Relaxed crystal structures

Mn2TaSe6 (C2/m), relaxed in r2SCAN+rVV10:
{"group": "C2/m", "cell": {"a": 13.435, "b": 3.567, "c": 8.583, "beta": 106.46}, "sites": [["Mn", "4i", 0.3328, 0, 0.6665], ["Ta", "2a", 0, 0, 0], ["Se", "4i", 0.0288, 0, 0.3069], ["Se", "4i", 0.3029, 0, 0.3679], ["Se", "4i", 0.3567, 0, 0.9718]]}

MnTa3S6 (P6322), relaxed in r2SCAN+rVV10:
{"group": "P6_322", "cell": {"a": 5.767, "c": 12.5}, "sites": [["Mn", "2c", "1/3", "2/3", 0.25], ["Ta", "2a", 0, 0, 0], ["Ta", "4f", "1/3", "2/3", 0.9992], ["S", "12i", 0.3329, 0.0037, 0.3752]]}

MnTa3Se6 (P6322), relaxed in r2SCAN+rVV10:
{"group": "P6_322", "cell": {"a": 6.015, "c": 13.074}, "sites": [["Mn", "2c", "1/3", "2/3", 0.25], ["Ta", "2a", 0, 0, 0], ["Ta", "4f", "1/3", "2/3", 1.0013], ["Se", "12i", 0.3341, 0.0082, 0.3734]]}

Mn2Ta5S10 (C2221), relaxed in r2SCAN+rVV10:
{"group": "C222_1", "cell": {"a": 16.681, "b": 5.766, "c": 12.575}, "sites": [["Mn", "4a", 0.1945, 0, 0], ["Mn", "4a", 0.4055, 0, 0], ["Ta", "4b", 0, -0.0034, 0.25], ["Ta", "8c", 0.1995, -0.0063, 0.2508], ["Ta", "8c", 0.4002, -0.0016, 0.2503], ["S", "8c", 0.0017, 0.3279, 0.1262], ["S", "8c", 0.1997, 0.3328, 0.1267], ["S", "8c", 0.4003, 0.3343, 0.1252], ["S", "8c", 0.5983, 0.3276, 0.1259], ["S", "8c", 0.7999, 0.3259, 0.1247]]}

MnTaN2 (Cmcm), relaxed in r2SCAN+rVV10:
{"group": "Cmcm", "cell": {"a": 2.921, "b": 5.202, "c": 10.817}, "sites": [["Mn", "4a", 0, 0, 0], ["Ta", "4c", 0, 0.0674, 0.25], ["N", "8f", 0, 0.3991, 0.1257]]}

Mn2Ta3S6 (C2221), relaxed in r2SCAN+rVV10:
{"group": "C222_1", "cell": {"a": 5.784, "b": 9.943, "c": 12.758}, "sites": [["Mn", "4b", 0, 0.0134, 0.25], ["Mn", "4b", 0, 0.3187, 0.25], ["Ta", "4a", 0.0089, 0, 0], ["Ta", "8c", 0.0106, 0.3332, 0.0007], ["S", "8c", 0.1717, 0.1683, 0.8754], ["S", "8c", 0.1725, 0.4977, 0.8755], ["S", "8c", 0.1839, 0.1661, 0.1231]]}

MnTa3S6 (P63/mcm), relaxed in r2SCAN+rVV10:
{"group": "P6_3/mcm", "cell": {"a": 5.766, "c": 12.508}, "sites": [["Mn", "2b", 0, 0, 0], ["Ta", "2a", 0, 0, 0.25], ["Ta", "4c", "1/3", "2/3", 0.25], ["S", "12k", 0.3376, 0, 0.1253]]}

TaMnSi (Pnma), relaxed in r2SCAN:
{"group": "Pnma", "cell": {"a": 6.317, "b": 3.531, "c": 7.461}, "sites": [["Ta", "4c", 0.0353, 0.25, 0.6721], ["Mn", "4c", 0.1373, 0.25, 0.0617], ["Si", "4c", 0.264, 0.25, 0.3695]]}

Ta2Mn2SiP (Pmc21), relaxed in r2SCAN+rVV10:
{"group": "Pmc2_1", "cell": {"a": 3.509, "b": 7.399, "c": 6.226}, "sites": [["Ta", "2a", 0, 0.4204, 0.033], ["Ta", "2b", 0.5, 0.0837, 0.9644], ["Mn", "2a", 0, 0.808, 0.1422], ["Mn", "2b", 0.5, 0.6851, 0.8626], ["Si", "2a", 0, 0.1183, 0.2676], ["P", "2b", 0.5, 0.382, 0.7336]]}

MnTa3N4 (Cmcm), relaxed in r2SCAN+rVV10:
{"group": "Cmcm", "cell": {"a": 2.931, "b": 5.118, "c": 22.347}, "sites": [["Mn", "4a", 0, 0, 0], ["Ta", "4c", 0, 0.0551, 0.25], ["Ta", "8f", 0, 0.0542, 0.121], ["N", "8f", 0, 0.3864, 0.0613], ["N", "8f", 0, 0.3882, 0.1861]]}

MnTa3S6 (Cmc21), relaxed in r2SCAN+rVV10:
{"group": "Cmc2_1", "cell": {"a": 10.016, "b": 5.789, "c": 13.37}, "sites": [["Mn", "4a", 0, 0.6603, 0.456], ["Ta", "4a", 0, -0.0095, 0.242], ["Ta", "8b", 0.3314, 0.0032, 0.242], ["S", "4a", 0, 0.3237, 0.3571], ["S", "8b", 0.3291, 0.3363, 0.3606], ["S", "4a", 0, 0.3305, 0.1298], ["S", "8b", 0.3326, 0.3331, 0.1257]]}

Mn3Ta8S16 (Pmna), relaxed in r2SCAN+rVV10:
{"group": "Pmna", "cell": {"a": 13.347, "b": 5.769, "c": 12.542}, "sites": [["Mn", "2a", 0, 0, 0], ["Mn", "4f", 0.3656, 0.5, 0], ["Ta", "4h", 0, -0.0076, 0.2516], ["Ta", "4g", 0.25, -0.0051, 0.25], ["Ta", "8i", 0.1254, 0.4993, 0.2502], ["S", "4h", 0, 0.3331, 0.1279], ["S", "4h", 0, 0.3267, 0.3757], ["S", "8i", 0.2472, 0.3271, 0.1263], ["S", "8i", 0.1261, 0.8283, 0.1258], ["S", "8i", 0.3742, 0.8349, 0.1244]]}
